Relaxed structures from a DFT study of P on Al's site in Al7BN8 (Cm)

They can include metastable forms and reference structures, such as a clean host or a free molecule. Learned potentials proposed many of the starting structures, and made any amorphous part.

A periodic cell (Al41B6N48P, charge +2), relaxed in r2SCAN:
96
Lattice="9.7657 0 0.0055 4.8829 -9.1373 0.0027 -0.0177 0 -10.5579" pbc="T T T"
Al 9.939 -9.098 -10.516
Al 9.783 -6.102 -10.496
N 12.975 -6.102 -10.537
N 8.012 -3.078 -10.538
Al 9.895 -3.052 -10.524
N 7.962 -8.945 -10.424
N 7.893 -6.2 -10.343
Al 7.366 -1.56 -9.653
N 5.723 -7.622 -9.632
P 7.428 -7.567 -9.59
N 10.462 -7.586 -9.636
Al 12.31 -7.588 -9.642
Al 2.519 -4.605 -9.642
N 10.401 -4.59 -9.624
N 5.51 -4.531 -9.64
Al 7.383 -4.524 -9.574
Al 2.473 -1.469 -9.597
N 5.458 -1.53 -9.636
N 10.373 -1.488 -9.62
N 7.957 -7.55 -8.039
Al 9.876 -7.593 -7.892
Al 4.954 -4.586 -7.858
Al 9.791 -1.578 -7.854
Al 5.013 -7.633 -7.824
N 12.871 -7.528 -7.816
N 3.046 -4.715 -7.793
Al 9.844 -4.556 -7.848
N 7.922 -4.376 -7.765
N 7.892 -1.652 -7.806
Al 4.956 -1.512 -7.842
N 3.011 -1.427 -7.747
N 10.4 -9.113 -7.007
N 5.56 -6.101 -7.005
N 10.611 -6.091 -7.02
B 12.237 -6.076 -6.986
Al 7.391 -6.033 -7.032
N 10.421 -3.055 -6.974
N 5.69 -3.045 -7.015
B 7.336 -3.036 -6.997
N 0.83 -0.072 -6.987
Al 7.371 -0.003 -6.993
Al 2.489 -3.11 -6.949
B 2.341 -0.344 -6.831
N 12.739 -6.103 -5.401
N 7.857 -3.036 -5.395
N 2.957 -0.068 -5.424
Al 4.868 -6.099 -5.294
N 8.019 -6.12 -5.312
Al 9.899 -6.102 -5.272
Al 4.999 -3.051 -5.258
Al 9.754 -3.054 -5.258
Al 4.88 -0.016 -5.288
N 7.989 -0.013 -5.259
N 3.122 -3.062 -5.226
Al 0.082 -0.031 -5.234
Al 7.351 -7.613 -4.459
Al 12.236 -7.656 -4.377
N 5.482 -7.608 -4.382
N 10.352 -7.649 -4.36
Al 2.478 -4.557 -4.357
N 5.492 -4.605 -4.375
Al 7.369 -4.602 -4.441
N 5.475 -1.504 -4.351
Al 7.356 -1.499 -4.36
N 10.363 -4.563 -4.347
Al 2.48 -1.595 -4.309
N 10.37 -1.559 -4.327
Al 4.917 -7.646 -2.614
Al 9.843 -7.588 -2.584
N 7.891 -7.452 -2.585
N 7.891 -4.748 -2.567
Al 9.842 -4.592 -2.572
Al 4.926 -4.53 -2.61
Al 4.958 -1.525 -2.567
Al 9.826 -1.514 -2.557
N 12.781 -7.747 -2.525
N 3.021 -4.435 -2.505
N 3.037 -1.605 -2.463
N 7.908 -1.402 -2.51
B 7.234 -6.097 -2.138
N 5.729 -6.096 -1.819
N 5.543 -9.118 -1.709
Al 7.368 -9.078 -1.697
N 10.57 -9.124 -1.726
N 10.407 -6.092 -1.677
Al 12.264 -6.097 -1.685
N 5.537 -3.051 -1.718
Al 7.37 -3.066 -1.703
B 2.442 -3.037 -1.692
N 10.58 -3.045 -1.724
B 7.348 0 -1.727
N 2.983 -3.002 -0.099
N 7.91 -0.003 -0.115
Al 5.105 -6.058 -0.018
Al 4.885 -3.036 -0.001
Al 0.031 -0.011 -0.001

A periodic cell (Al41B6N48P), relaxed in r2SCAN:
96
Lattice="9.7657 0 0.0055 4.8829 -9.1373 0.0027 -0.0177 0 -10.5579" pbc="T T T"
Al 4.906 -9.127 -10.542
Al 9.889 -9.086 -10.514
N 12.952 -6.095 -10.528
N 8.006 -3.051 -10.545
Al 9.882 -3.041 -10.533
N 7.947 -8.907 -10.375
Al 2.494 -4.6 -9.65
Al 7.389 -4.602 -9.672
Al 7.366 -1.558 -9.658
N 5.673 -7.617 -9.601
N 10.386 -7.559 -9.633
Al 12.256 -7.567 -9.644
N 10.369 -4.6 -9.649
N 5.5 -4.532 -9.644
N 5.465 -1.517 -9.649
N 10.375 -1.487 -9.622
Al 2.482 -1.444 -9.592
P 7.43 -7.472 -9.396
Al 9.824 -7.648 -7.863
Al 4.96 -4.592 -7.869
Al 9.826 -4.569 -7.867
Al 4.95 -1.53 -7.855
Al 4.975 -7.637 -7.82
N 12.828 -7.514 -7.815
N 3.033 -4.723 -7.798
N 7.917 -4.408 -7.806
N 7.901 -1.656 -7.816
Al 9.811 -1.564 -7.847
N 3.036 -1.469 -7.774
N 7.854 -7.984 -7.703
Al 7.39 -6.117 -7.084
N 5.548 -6.106 -7.01
N 10.579 -6.111 -7.03
B 12.226 -6.095 -7.006
Al 2.492 -3.089 -6.963
N 5.697 -3.053 -7.023
B 7.342 -3.053 -7.018
N 10.42 -3.068 -6.989
N 0.795 -0.06 -6.994
N 5.538 -0.013 -6.995
Al 7.382 -0.015 -6.99
B 2.444 -0.128 -6.937
N 12.748 -6.1 -5.409
N 7.864 -3.035 -5.423
N 2.977 -0.054 -5.367
Al 4.885 -6.1 -5.293
N 8.014 -6.112 -5.329
Al 9.89 -6.1 -5.273
Al 9.762 -3.054 -5.271
Al 5.008 -3.046 -5.264
Al 4.877 -0.015 -5.273
N 8.007 -0.01 -5.258
N 3.13 -3.048 -5.233
Al 0.114 -0.026 -5.248
Al 12.259 -7.651 -4.375
N 5.492 -7.604 -4.378
Al 7.376 -7.598 -4.412
N 10.383 -7.645 -4.371
N 5.494 -4.598 -4.386
Al 7.377 -4.601 -4.442
N 10.389 -4.557 -4.371
Al 2.498 -4.547 -4.365
Al 7.376 -1.499 -4.364
Al 2.492 -1.566 -4.316
N 10.374 -1.561 -4.328
N 5.494 -1.505 -4.345
Al 4.951 -7.61 -2.602
Al 9.848 -7.582 -2.597
N 7.935 -7.476 -2.591
N 7.93 -4.639 -2.629
Al 9.847 -4.564 -2.596
Al 4.957 -4.535 -2.606
Al 4.961 -1.514 -2.563
Al 9.841 -1.491 -2.554
N 12.802 -7.736 -2.525
N 3.044 -4.418 -2.517
N 7.922 -1.37 -2.511
N 3.041 -1.593 -2.447
N 5.693 -6.072 -1.804
B 7.354 -6.032 -1.844
N 5.553 -9.102 -1.7
N 10.582 -9.113 -1.718
B 12.239 -9.121 -1.722
Al 7.387 -9.03 -1.66
N 10.447 -6.076 -1.727
Al 12.289 -6.078 -1.695
B 2.456 -3.012 -1.695
N 5.549 -3.035 -1.722
Al 7.392 -3.044 -1.722
N 10.596 -3.027 -1.727
N 7.839 -6.017 -0.393
N 12.783 -9.115 -0.1
N 2.988 -2.996 -0.101
Al 5.1 -6.07 -0.017
Al 9.717 -6.088 -0.028
Al 4.895 -3.035 -0.004

A periodic cell (Al41B6N48P, charge -2), relaxed in r2SCAN:
96
Lattice="9.7657 0 0.0055 4.8829 -9.1373 0.0027 -0.0177 0 -10.5579" pbc="T T T"
Al 9.988 -9.087 -10.514
Al 9.776 -6.168 -10.492
Al 4.991 -6.126 -10.537
N 7.996 -3.09 -10.543
Al 9.873 -3.062 -10.53
N 8.027 -8.863 -10.39
N 10.643 -7.63 -9.651
Al 12.557 -7.581 -9.656
N 5.499 -4.563 -9.657
Al 7.387 -4.645 -9.661
Al 7.34 -1.598 -9.671
N 4.819 -7.706 -9.641
Al 2.466 -4.562 -9.646
N 10.362 -4.593 -9.632
N 5.454 -1.56 -9.645
N 10.38 -1.502 -9.644
Al 2.491 -1.364 -9.602
P 7.715 -7.21 -9.436
Al 9.85 -7.625 -7.944
Al 4.954 -4.601 -7.88
Al 9.807 -4.577 -7.866
Al 4.945 -1.519 -7.857
Al 9.824 -1.537 -7.868
Al 4.931 -7.625 -7.85
N 3.039 -4.683 -7.807
N 7.901 -4.394 -7.785
N 7.91 -1.629 -7.833
N 3.032 -1.435 -7.775
N 12.774 -7.458 -7.671
N 7.981 -7.941 -7.601
Al 7.391 -6.153 -7.096
Al 12.25 -9.13 -6.976
N 5.545 -6.108 -7.008
N 10.57 -6.094 -7.016
B 12.196 -6.146 -6.979
Al 2.486 -3.068 -6.982
N 5.688 -3.055 -7.024
B 7.332 -3.066 -7.021
N 10.408 -3.055 -6.998
N 0.81 -0.029 -7.005
N 5.544 -0.017 -7
B 2.475 -0.053 -6.949
N 12.737 -6.086 -5.363
N 7.851 -3.039 -5.428
Al 4.871 -6.104 -5.297
N 7.994 -6.101 -5.309
Al 9.868 -6.104 -5.279
Al 4.988 -3.052 -5.27
Al 9.751 -3.055 -5.283
N 2.968 -0.051 -5.336
Al 0.113 -0.017 -5.264
Al 4.864 -0.005 -5.296
N 3.112 -3.044 -5.241
N 8.004 -0.018 -5.243
Al 12.254 -7.651 -4.361
N 5.485 -7.602 -4.372
Al 7.368 -7.594 -4.404
N 10.373 -7.646 -4.374
N 5.48 -4.599 -4.379
Al 7.362 -4.602 -4.436
N 10.366 -4.554 -4.365
Al 2.479 -4.54 -4.359
N 5.476 -1.51 -4.359
Al 7.358 -1.51 -4.379
Al 2.483 -1.561 -4.317
N 10.369 -1.564 -4.347
Al 4.945 -7.624 -2.587
Al 9.837 -7.595 -2.595
N 7.921 -7.479 -2.585
N 7.912 -4.656 -2.626
Al 4.948 -4.565 -2.589
Al 9.825 -4.592 -2.578
Al 4.938 -1.536 -2.574
Al 9.834 -1.513 -2.575
N 7.913 -1.429 -2.555
N 12.804 -7.738 -2.53
N 3.034 -4.404 -2.531
N 3.026 -1.597 -2.455
N 5.7 -6.097 -1.764
B 7.363 -6.063 -1.816
N 5.677 -0.007 -1.766
N 5.553 -9.133 -1.717
N 10.431 -6.098 -1.725
Al 12.257 -6.073 -1.715
N 5.536 -3.052 -1.723
Al 7.382 -3.069 -1.719
B 2.449 -3.003 -1.692
N 10.579 -3.043 -1.731
B 7.319 -0.059 -1.719
Al 7.39 -9.025 -1.626
N 7.95 -5.995 -0.413
N 7.818 -0.13 -0.229
N 2.976 -2.957 -0.108
N 12.889 -5.971 -0.032
Al 4.874 -3.061 -0.002
Al 9.694 -0.063 -0.032

A periodic cell (Al41B6N48P, charge -4), relaxed in r2SCAN:
96
Lattice="9.7657 0 0.0055 4.8829 -9.1373 0.0027 -0.0177 0 -10.5579" pbc="T T T"
Al 5.01 -6.122 -10.508
N 8.009 -3.051 -10.5
Al 9.876 -3.08 -10.514
Al 4.848 -3.049 -10.535
Al 5.087 -0.022 -10.54
Al 9.692 -6.206 -10.45
N 10.632 -7.674 -9.654
Al 12.549 -7.608 -9.655
Al 2.455 -4.614 -9.65
Al 2.528 -1.45 -9.672
N 4.833 -7.707 -9.62
Al 7.386 -4.62 -9.581
N 10.359 -4.61 -9.615
N 5.478 -4.546 -9.626
N 5.53 -1.594 -9.607
Al 7.379 -1.569 -9.638
N 10.399 -1.517 -9.639
P 7.705 -7.019 -9.243
Al 9.788 -7.6 -7.959
Al 4.948 -4.563 -7.857
Al 9.778 -4.564 -7.861
Al 4.944 -1.494 -7.859
Al 9.854 -1.505 -7.861
Al 4.953 -7.585 -7.837
N 3.028 -4.69 -7.799
N 7.942 -1.552 -7.798
N 3.041 -1.438 -7.801
N 12.783 -7.429 -7.662
N 7.891 -4.247 -7.703
N 7.987 -7.846 -7.376
Al 7.391 -6.05 -7.088
N 5.7 -9.131 -6.979
N 10.418 -9.129 -6.991
Al 12.242 -9.082 -6.964
N 5.53 -6.061 -6.972
N 10.57 -6.074 -7.006
B 12.194 -6.115 -6.989
Al 2.487 -3.055 -7.005
N 5.679 -3.011 -6.992
B 7.346 -2.988 -6.977
N 10.411 -3.037 -6.989
B 7.345 -9.109 -6.893
N 7.848 -2.984 -5.387
Al 9.735 -9.124 -5.288
Al 4.867 -6.078 -5.273
Al 9.855 -6.089 -5.276
N 12.738 -6.075 -5.345
N 7.987 -6.037 -5.271
N 3.105 -3.059 -5.264
Al 4.976 -3.026 -5.256
Al 9.742 -3.044 -5.278
N 2.96 -0.061 -5.294
Al 4.99 -9.132 -5.245
N 12.88 -9.126 -5.222
N 5.494 -7.58 -4.364
Al 7.382 -7.567 -4.396
N 10.368 -7.628 -4.364
N 5.469 -4.57 -4.356
Al 7.35 -4.551 -4.417
Al 2.472 -4.541 -4.358
N 10.362 -4.542 -4.352
N 10.354 -1.554 -4.351
Al 12.249 -7.627 -4.345
Al 2.466 -1.591 -4.341
N 5.471 -1.49 -4.343
Al 7.35 -1.478 -4.347
Al 4.97 -7.619 -2.573
Al 9.828 -7.615 -2.572
N 7.926 -7.505 -2.584
Al 4.935 -4.559 -2.567
N 7.902 -4.613 -2.635
Al 9.805 -4.607 -2.558
N 3.005 -1.711 -2.551
Al 4.914 -1.535 -2.551
Al 9.839 -1.528 -2.568
N 12.828 -7.73 -2.531
N 3.025 -4.452 -2.537
N 7.928 -1.43 -2.539
B 7.346 -5.992 -1.756
N 5.741 -0.018 -1.785
Al 7.418 -9.127 -1.689
N 5.698 -6.082 -1.747
N 10.413 -6.116 -1.703
Al 12.242 -6.1 -1.696
B 2.452 -3.054 -1.707
Al 7.386 -3.063 -1.672
N 10.571 -3.063 -1.726
N 5.535 -3.049 -1.702
B 7.34 -0.067 -1.719
N 0.681 -0.007 -1.734
N 7.936 -5.787 -0.422
N 7.862 -0.122 -0.228
N 2.967 -3.085 -0.125
N 3.336 -0.242 -0.148
N 12.897 -6.015 -0.026
Al 9.746 -0.059 -0.023

A periodic cell (Al41B6N48P, charge -3, atomic moments summing to 0.7 μB), relaxed in r2SCAN:
96
Lattice="9.7657 0 0.0055 4.8829 -9.1373 0.0027 -0.0177 0 -10.5579" pbc="T T T"
Al 4.854 -3.057 -10.554
Al 9.75 -6.188 -10.475
Al 4.997 -6.121 -10.525
N 8.003 -3.075 -10.525
Al 9.876 -3.074 -10.528
Al 5.068 -0.002 -10.539
N 10.63 -7.665 -9.665
Al 12.552 -7.603 -9.662
Al 2.464 -4.593 -9.656
Al 7.364 -1.581 -9.66
Al 2.515 -1.424 -9.66
N 4.855 -7.705 -9.633
N 5.483 -4.551 -9.644
Al 7.378 -4.612 -9.601
N 10.364 -4.603 -9.628
N 5.501 -1.585 -9.631
N 10.391 -1.518 -9.646
P 7.72 -6.987 -9.29
Al 9.824 -7.609 -7.962
Al 4.948 -4.574 -7.87
Al 9.794 -4.565 -7.867
Al 4.946 -1.501 -7.866
Al 9.84 -1.52 -7.872
Al 4.941 -7.599 -7.845
N 3.033 -4.681 -7.81
N 7.928 -1.58 -7.817
N 3.034 -1.425 -7.794
N 12.779 -7.44 -7.675
N 7.898 -4.291 -7.73
N 7.978 -7.877 -7.515
Al 7.383 -6.073 -7.09
N 10.421 -9.135 -7
Al 12.246 -9.101 -6.974
N 5.531 -6.077 -6.989
N 10.57 -6.083 -7.016
B 12.195 -6.13 -6.987
Al 2.487 -3.055 -7.002
N 5.683 -3.026 -7.009
B 7.341 -3.015 -6.994
N 10.412 -3.043 -6.997
N 0.812 -0.008 -7.004
B 2.469 -0.013 -6.953
N 12.736 -6.082 -5.361
N 7.851 -3.008 -5.399
Al 9.743 -9.133 -5.296
Al 4.868 -6.089 -5.285
N 7.991 -6.069 -5.293
Al 9.862 -6.097 -5.282
N 3.111 -3.054 -5.262
Al 4.985 -3.039 -5.266
Al 9.748 -3.049 -5.286
Al 0.113 -0.005 -5.263
N 2.966 -0.048 -5.333
N 8.003 -0.001 -5.239
N 5.491 -7.591 -4.373
Al 7.376 -7.58 -4.402
N 10.37 -7.637 -4.372
Al 12.251 -7.639 -4.355
N 5.478 -4.585 -4.368
Al 7.36 -4.579 -4.42
Al 2.476 -4.54 -4.366
N 10.364 -4.549 -4.364
N 10.364 -1.558 -4.358
N 5.477 -1.499 -4.359
Al 7.356 -1.49 -4.364
Al 2.478 -1.575 -4.345
Al 4.96 -7.628 -2.585
Al 9.834 -7.612 -2.583
N 7.922 -7.49 -2.581
N 7.91 -4.652 -2.618
Al 4.944 -4.569 -2.579
Al 9.819 -4.604 -2.573
Al 4.932 -1.542 -2.574
Al 9.839 -1.525 -2.579
N 12.818 -7.737 -2.535
N 3.032 -4.439 -2.542
N 3.021 -1.669 -2.529
N 7.924 -1.436 -2.549
N 5.699 -6.098 -1.754
B 7.358 -6.056 -1.782
N 5.716 -0.021 -1.781
Al 7.411 -9.104 -1.671
N 10.423 -6.111 -1.718
Al 12.251 -6.093 -1.712
N 5.539 -3.055 -1.718
Al 7.386 -3.072 -1.698
N 10.577 -3.059 -1.737
B 2.455 -3.039 -1.712
B 7.334 -0.068 -1.719
N 0.678 -0.008 -1.739
N 7.941 -5.906 -0.397
N 7.856 -0.125 -0.232
N 2.975 -3.041 -0.129
N 12.891 -6.004 -0.033
N 3.255 -0.059 -0.04
Al 9.739 -0.062 -0.032

A periodic cell (Al41B6N48P, charge -1, atomic moments summing to 0.6 μB), relaxed in r2SCAN:
96
Lattice="9.7657 0 0.0055 4.8829 -9.1373 0.0027 -0.0177 0 -10.5579" pbc="T T T"
Al 4.958 -9.121 -10.546
N 8.006 -9.111 -10.529
Al 9.853 -9.131 -10.533
N 12.929 -6.111 -10.533
N 7.998 -3.074 -10.524
Al 9.873 -3.059 -10.529
Al 2.477 -4.618 -9.656
Al 7.383 -1.56 -9.652
N 5.68 -7.58 -9.615
N 10.405 -7.608 -9.645
Al 12.259 -7.595 -9.649
Al 7.362 -4.614 -9.599
N 10.35 -4.623 -9.643
N 5.47 -4.525 -9.638
N 5.496 -1.541 -9.645
N 10.374 -1.503 -9.626
Al 2.495 -1.45 -9.637
P 7.421 -7.146 -9.362
Al 9.78 -7.654 -7.89
Al 4.939 -4.577 -7.863
Al 9.814 -4.56 -7.859
Al 4.948 -1.519 -7.866
Al 9.819 -1.55 -7.852
Al 4.987 -7.613 -7.835
N 12.83 -7.506 -7.817
N 3.014 -4.718 -7.803
N 7.913 -4.337 -7.753
N 7.91 -1.629 -7.805
N 3.035 -1.456 -7.793
N 7.855 -7.92 -7.654
Al 7.368 -6.084 -7.111
Al 12.259 -9.134 -6.987
N 5.522 -6.082 -6.996
N 10.567 -6.114 -7.037
B 12.212 -6.096 -7.016
Al 2.489 -3.072 -6.982
N 10.418 -3.057 -6.986
N 5.689 -3.039 -7.015
B 7.346 -3.033 -7.001
B 2.442 -0.074 -6.955
N 0.793 -0.041 -7.002
N 5.533 -0.004 -6.998
N 12.734 -6.102 -5.407
N 7.856 -3.023 -5.395
N 2.97 -0.053 -5.368
Al 4.871 -6.095 -5.289
N 7.996 -6.095 -5.328
Al 9.869 -6.102 -5.282
Al 9.75 -3.052 -5.272
Al 4.998 -3.043 -5.265
Al 0.108 -0.02 -5.256
Al 4.868 -0.013 -5.281
N 7.999 -0.005 -5.253
N 3.121 -3.061 -5.25
N 5.484 -7.599 -4.382
Al 7.369 -7.592 -4.423
N 10.369 -7.643 -4.369
Al 12.245 -7.65 -4.373
Al 2.482 -4.553 -4.373
N 5.483 -4.593 -4.378
Al 7.367 -4.6 -4.428
N 10.372 -4.56 -4.368
Al 7.37 -1.494 -4.354
Al 2.483 -1.577 -4.341
N 10.366 -1.56 -4.34
N 5.489 -1.503 -4.35
Al 4.948 -7.626 -2.604
Al 9.832 -7.604 -2.59
N 7.916 -7.49 -2.596
N 7.913 -4.667 -2.605
Al 9.829 -4.585 -2.588
Al 4.938 -4.549 -2.603
Al 4.951 -1.53 -2.569
Al 9.837 -1.509 -2.56
N 12.799 -7.746 -2.531
N 3.026 -4.45 -2.528
N 3.031 -1.653 -2.505
N 7.921 -1.395 -2.507
N 5.677 -6.086 -1.799
B 7.327 -6.067 -1.83
N 5.554 -9.121 -1.725
Al 7.398 -9.094 -1.683
N 10.602 -9.134 -1.73
N 10.423 -6.096 -1.713
Al 12.269 -6.101 -1.696
N 5.539 -3.05 -1.721
Al 7.383 -3.064 -1.699
B 2.45 -3.035 -1.707
N 10.581 -3.048 -1.731
B 7.357 0 -1.722
N 7.805 -6.017 -0.361
N 12.817 -9.128 -0.108
N 2.974 -3.05 -0.119
Al 5.067 -6.062 -0.011
Al 9.702 -6.136 0.002
Al 4.881 -3.036 -0.001

A periodic cell (Al41B6N48P, charge +1, atomic moments summing to 0.4 μB), relaxed in r2SCAN:
96
Lattice="9.7657 0 0.0055 4.8829 -9.1373 0.0027 -0.0177 0 -10.5579" pbc="T T T"
Al 9.922 -9.109 -10.515
Al 9.804 -6.101 -10.513
N 7.997 -3.087 -10.533
Al 9.88 -3.042 -10.525
N 7.949 -8.939 -10.413
N 7.922 -6.196 -10.303
Al 12.308 -7.59 -9.677
Al 2.521 -4.6 -9.675
N 5.72 -7.623 -9.619
P 7.425 -7.559 -9.58
N 10.459 -7.593 -9.646
N 10.401 -4.582 -9.635
N 5.507 -4.536 -9.632
Al 7.38 -4.529 -9.563
Al 7.359 -1.57 -9.644
Al 2.464 -1.464 -9.586
N 5.452 -1.538 -9.633
N 10.364 -1.478 -9.615
N 7.951 -7.566 -8.026
Al 9.875 -7.595 -7.9
N 12.871 -7.534 -7.852
Al 4.95 -4.59 -7.851
Al 9.843 -4.556 -7.858
Al 5.009 -7.627 -7.813
N 3.043 -4.711 -7.827
N 7.921 -4.378 -7.757
N 7.891 -1.651 -7.797
Al 9.79 -1.575 -7.848
Al 4.955 -1.515 -7.839
N 3.01 -1.427 -7.74
N 10.403 -9.113 -7.01
Al 12.259 -9.129 -6.989
N 5.554 -6.099 -6.98
N 10.599 -6.091 -7.043
B 12.235 -6.078 -7.024
Al 7.387 -6.037 -7.018
N 10.424 -3.058 -6.979
N 5.69 -3.044 -7.012
B 7.342 -3.037 -6.985
N 0.832 -0.073 -6.985
Al 2.493 -3.121 -6.948
B 2.348 -0.338 -6.826
N 12.725 -6.106 -5.495
N 7.871 -3.03 -5.399
N 2.969 -0.075 -5.423
N 12.874 -9.136 -5.251
N 8.033 -6.121 -5.308
Al 9.918 -6.103 -5.276
Al 5.002 -3.05 -5.253
Al 9.771 -3.06 -5.255
Al 4.892 -0.01 -5.284
Al 4.844 -6.098 -5.244
N 3.124 -3.078 -5.22
Al 0.086 -0.029 -5.23
Al 7.363 -7.617 -4.453
N 5.503 -7.623 -4.384
N 10.372 -7.647 -4.362
N 5.516 -4.587 -4.381
Al 7.381 -4.599 -4.44
N 10.386 -4.566 -4.351
Al 7.358 -1.493 -4.356
Al 12.272 -7.613 -4.348
Al 2.52 -4.605 -4.323
Al 2.481 -1.603 -4.303
N 10.369 -1.56 -4.326
N 5.475 -1.502 -4.349
Al 4.858 -7.578 -2.632
Al 9.871 -7.595 -2.582
N 7.916 -7.447 -2.587
N 7.917 -4.746 -2.577
Al 4.867 -4.593 -2.63
Al 9.87 -4.582 -2.572
Al 4.94 -1.548 -2.564
Al 9.809 -1.491 -2.555
N 12.735 -7.869 -2.477
N 3.021 -1.564 -2.459
N 7.895 -1.444 -2.507
N 2.975 -4.303 -2.449
B 7.254 -6.092 -2.152
N 5.781 -6.093 -1.792
Al 12.324 -6.092 -1.78
N 5.521 -9.078 -1.721
Al 7.349 -9.046 -1.701
N 10.441 -6.09 -1.69
N 5.516 -3.089 -1.73
Al 7.354 -3.097 -1.707
B 2.426 -2.991 -1.684
N 10.554 -3.011 -1.714
N 5.662 -0.021 -1.718
B 7.329 -0.047 -1.716
N 2.978 -2.974 -0.081
N 7.898 -0.031 -0.103
Al 5.116 -6.062 -0.022
N 13.002 -6.103 -0.017
Al 4.877 -3.044 -0.007
Al 0.022 -0.005 -0.01

A periodic cell (Al41B6N48P, charge +2), relaxed in r2SCAN:
96
Lattice="9.7657 0 0.0055 4.8829 -9.1373 0.0027 -0.0177 0 -10.5579" pbc="T T T"
N 8.022 -9.134 -10.526
Al 5.01 -6.082 -10.526
Al 9.768 -6.09 -10.541
N 12.909 -6.114 -10.498
N 8.01 -3.064 -10.538
Al 9.886 -3.046 -10.538
Al 5.021 -0.005 -10.533
Al 12.292 -7.658 -9.703
Al 7.361 -4.544 -9.65
Al 7.362 -1.581 -9.658
Al 7.461 -7.643 -9.63
N 10.42 -7.589 -9.608
Al 2.466 -4.613 -9.634
N 5.471 -4.551 -9.622
N 10.361 -4.588 -9.612
N 5.487 -1.557 -9.636
Al 2.494 -1.485 -9.643
N 10.372 -1.492 -9.626
N 5.537 -7.644 -9.497
N 13.147 -7.932 -8.027
P 4.971 -7.713 -7.925
Al 4.923 -4.6 -7.868
Al 9.79 -4.509 -7.855
Al 4.975 -1.514 -7.858
Al 9.785 -1.541 -7.884
N 7.984 -7.737 -7.787
Al 9.905 -7.6 -7.833
N 7.876 -4.485 -7.79
N 7.89 -1.75 -7.794
N 3.044 -1.347 -7.787
N 2.997 -4.668 -7.728
N 5.677 -9.017 -7.099
N 5.455 -6.302 -7.121
B 7.446 -9.096 -7.01
N 10.474 -9.126 -6.996
Al 7.387 -6.131 -6.997
N 10.609 -6.01 -6.966
N 5.676 -3.096 -7.008
B 7.319 -3.08 -6.996
Al 2.483 -2.953 -6.952
N 10.41 -3.001 -6.981
Al 7.424 -0.109 -6.992
B 12.073 -5.667 -6.758
N 7.863 -9.117 -5.426
N 12.712 -6.019 -5.408
N 7.846 -3.051 -5.396
Al 9.777 -9.13 -5.277
N 12.897 -9.124 -5.262
Al 4.846 -6.113 -5.288
N 7.974 -6.087 -5.269
Al 9.742 -3.026 -5.258
Al 4.992 -9.11 -5.249
Al 9.845 -6.07 -5.21
N 3.119 -3.02 -5.237
Al 4.996 -3.044 -5.247
N 5.485 -7.576 -4.368
Al 7.372 -7.576 -4.357
N 10.36 -7.622 -4.357
Al 12.231 -7.638 -4.372
N 5.474 -4.62 -4.387
Al 7.359 -4.596 -4.362
Al 2.498 -1.525 -4.354
N 5.487 -1.493 -4.361
Al 7.368 -1.489 -4.365
N 10.382 -1.513 -4.371
Al 2.473 -4.475 -4.301
N 10.36 -4.523 -4.334
Al 4.943 -7.62 -2.58
Al 9.843 -7.604 -2.565
Al 4.958 -4.568 -2.578
Al 9.823 -4.576 -2.553
Al 4.951 -1.535 -2.575
Al 9.842 -1.497 -2.576
N 12.8 -7.724 -2.54
N 7.923 -7.488 -2.521
N 7.906 -4.711 -2.52
N 3.04 -4.435 -2.493
N 3.033 -1.642 -2.511
N 7.923 -1.403 -2.535
N 5.551 -9.115 -1.697
Al 7.395 -9.13 -1.694
N 5.71 -6.106 -1.714
B 7.346 -6.099 -1.721
N 10.432 -6.089 -1.698
Al 12.274 -6.094 -1.687
N 5.543 -3.053 -1.719
Al 7.385 -3.052 -1.707
B 2.451 -3.042 -1.708
N 10.591 -3.034 -1.733
N 5.713 -0.004 -1.738
B 7.34 -0.034 -1.738
N 7.876 -0.038 -0.177
N 7.876 -6.103 -0.108
N 2.977 -3.053 -0.092
Al 4.876 -3.049 -0.003
Al 9.759 -0.03 0.002
